Relaxed point defects in Hg3ZnSe4 (I-42m)

Each is one defect in a periodic cell, named by the atoms that it adds and removes. Nearby atoms may have rearranged, and its site needn't be the most stable one. Unless it was free, the lattice is the bulk crystal's, which may come from another functional.

One interstitial Cl atom (ClHg24Se32Zn8), relaxed in r2SCAN+rVV10 with the lattice free:
65
Lattice="-0.0092 12.1399 -0.0053 6.0587 6.0605 11.803 24.3817 -0.0278 23.5464" pbc="T T T"
Se 4.56 10.72 4.523
Hg 3.978 3.063 5.813
Se 7.463 4.539 7.244
Se 4.734 7.491 7.211
Se 7.422 10.55 7.266
Se 4.926 13.498 7.445
Hg 6.045 9.053 9.044
Hg 6.236 15.292 9.191
Se 10.406 4.503 10.403
Se 7.705 7.55 10.4
Se 10.466 10.539 10.408
Se 7.758 13.559 10.401
Zn 9.122 8.989 11.768
Hg 12.098 12.161 11.779
Zn 9.071 15.09 11.771
Se 7.611 10.426 13.135
Se 7.536 16.46 13.11
Se 10.644 7.695 13.176
Se 10.612 13.842 13.208
Hg 9.368 5.733 14.281
Hg 9.001 12.211 14.468
Hg 12.424 9.051 14.777
Hg 12.232 15.253 14.924
Se 10.896 10.881 16.01
Se 16.651 4.568 16.175
Se 13.676 7.308 16.24
Se 13.681 13.483 16.193
Se 16.571 10.835 16.321
Zn 18.158 5.843 17.575
Zn 12.239 12.145 17.619
Hg 15.191 8.968 17.691
Zn 18.012 12.277 17.665
Hg 15.158 15.111 17.663
Zn 12.188 18.122 17.662
Se 19.622 4.509 19.007
Se 16.878 7.397 19.028
Se 19.309 10.817 19.211
Se 16.828 13.725 19.181
Hg 15.171 5.963 20.409
Hg 15.157 12.132 20.408
Hg 18.02 8.929 20.935
Hg 18.345 15.229 20.928
Se 22.608 4.446 22.02
Se 19.906 7.572 22.127
Se 20.006 13.579 22.091
Se 22.72 10.563 22.193
Hg 24.241 5.961 23.434
Zn 21.411 2.908 23.523
Zn 21.289 9.052 23.517
Hg 18.255 12.13 23.485
Hg 24.275 12.262 23.698
Se 19.838 16.496 24.79
Se 22.808 7.693 24.882
Se 19.808 10.445 24.906
Se 22.889 13.967 25.127
Hg 21.259 6.058 26.2
Hg 21.359 12.152 26.158
Hg 24.355 9.074 26.67
Hg 24.674 3.551 27.007
Cl 25.545 12.794 27.676
Se 25.76 7.328 28.05
Hg 27.349 8.977 29.433
Se 25.719 15.062 29.501
Hg 27.54 5.924 32.146
Hg 27.272 12.208 32.064
